Relaxed surfaces of AgTiW3V5 (P4/nmm)

Miller indices refer to the conventional cell with roughly a = 3.1 Å, c = 31.2 Å. A slab's termination, or an adsorbate's site, needn't be the most stable one. Unless it was free, the lattice is the bulk crystal's, which may come from another functional.

A (001) slab with Ag2 beyond the crystal's formula (Ag4Ti2V10W6), relaxed in r2SCAN:
22
Lattice="3.0762 0 0 0 3.0762 0 0 0 47.667" pbc="T T F"
Ag 0.769 0.769 7.313
Ag 2.307 2.307 9.135
Ti 0.769 0.769 11.001
W 2.307 2.307 12.586
V 0.769 0.769 14.05
V 2.307 2.307 15.578
W 0.769 0.769 17.082
V 2.307 2.307 18.582
V 0.769 0.769 20.081
W 2.307 2.307 21.583
V 0.769 0.769 23.085
V 2.307 2.307 24.582
W 0.769 0.769 26.084
V 2.307 2.307 27.586
V 0.769 0.769 29.085
W 2.307 2.307 30.585
V 0.769 0.769 32.089
V 2.307 2.307 33.617
W 0.769 0.769 35.081
Ti 2.307 2.307 36.666
Ag 0.769 0.769 38.532
Ag 2.307 2.307 40.354

A (001) slab with Ag4 beyond the crystal's formula (Ag6Ti2V10W6), relaxed in r2SCAN:
24
Lattice="3.0762 0 0 0 3.0762 0 0 0 51.2624" pbc="T T F"
Ag 2.307 2.307 7.311
Ag 0.769 0.769 9.123
Ag 2.307 2.307 10.987
Ti 0.769 0.769 12.806
W 2.307 2.307 14.388
V 0.769 0.769 15.856
V 2.307 2.307 17.378
W 0.769 0.769 18.883
V 2.307 2.307 20.382
V 0.769 0.769 21.88
W 2.307 2.307 23.382
V 0.769 0.769 24.883
V 2.307 2.307 26.38
W 0.769 0.769 27.88
V 2.307 2.307 29.382
V 0.769 0.769 30.881
W 2.307 2.307 32.38
V 0.769 0.769 33.884
V 2.307 2.307 35.407
W 0.769 0.769 36.874
Ti 2.307 2.307 38.457
Ag 0.769 0.769 40.275
Ag 2.307 2.307 42.14
Ag 0.769 0.769 43.951

A (001) slab with Ag2 beyond the crystal's formula (Ag6Ti4V20W12), relaxed in r2SCAN:
42
Lattice="3.0762 0 0 0 6.1523 0 0 0 47.667" pbc="T T F"
Ag 0.769 3.856 7.539
Ag 2.307 2.21 9.152
Ag 2.307 5.501 9.152
Ti 0.769 0.78 11.04
Ti 0.769 3.856 10.96
W 2.307 2.33 12.592
W 2.307 5.382 12.592
V 0.769 0.78 14.063
V 0.769 3.856 14.052
V 2.307 2.318 15.58
V 2.307 5.392 15.58
W 0.769 0.777 17.086
W 0.769 3.854 17.086
V 2.307 2.314 18.584
V 2.307 5.39 18.584
V 0.769 0.774 20.082
V 0.769 3.85 20.082
W 2.307 2.31 21.585
W 2.307 5.386 21.584
V 0.769 0.77 23.085
V 0.769 3.846 23.085
V 2.307 2.306 24.582
V 2.307 5.382 24.582
W 0.769 0.766 26.082
W 0.769 3.842 26.083
V 2.307 2.302 27.585
V 2.307 5.378 27.585
V 0.769 0.762 29.083
V 0.769 3.838 29.083
W 2.307 2.299 30.581
W 2.307 5.375 30.581
V 0.769 0.758 32.087
V 0.769 3.837 32.087
V 2.307 2.297 33.604
V 2.307 5.373 33.615
W 0.769 0.746 35.075
W 0.769 3.846 35.075
Ti 2.307 2.296 36.627
Ti 2.307 5.372 36.707
Ag 0.769 0.866 38.515
Ag 0.769 3.727 38.515
Ag 2.307 5.373 40.128

A (001) slab with Ag2Ti4V4W4 beyond the crystal's formula (Ag4Ti6V14W10), relaxed in r2SCAN:
34
Lattice="3.0762 0 0 0 3.0762 0 0 0 66.4182" pbc="T T F"
Ti 0.769 0.769 7.328
W 2.307 2.307 8.843
V 0.769 0.769 10.331
V 2.307 2.307 11.87
W 0.769 0.769 13.342
Ti 2.307 2.307 14.922
Ag 0.769 0.769 16.725
Ag 2.307 2.307 18.578
Ti 0.769 0.769 20.382
W 2.307 2.307 21.964
V 0.769 0.769 23.433
V 2.307 2.307 24.958
W 0.769 0.769 26.462
V 2.307 2.307 27.96
V 0.769 0.769 29.459
W 2.307 2.307 30.961
V 0.769 0.769 32.461
V 2.307 2.307 33.958
W 0.769 0.769 35.458
V 2.307 2.307 36.96
V 0.769 0.769 38.458
W 2.307 2.307 39.957
V 0.769 0.769 41.46
V 2.307 2.307 42.985
W 0.769 0.769 44.454
Ti 2.307 2.307 46.036
Ag 0.769 0.769 47.84
Ag 2.307 2.307 49.693
Ti 0.769 0.769 51.496
W 2.307 2.307 53.076
V 0.769 0.769 54.548
V 2.307 2.307 56.087
W 0.769 0.769 57.575
Ti 2.307 2.307 59.09
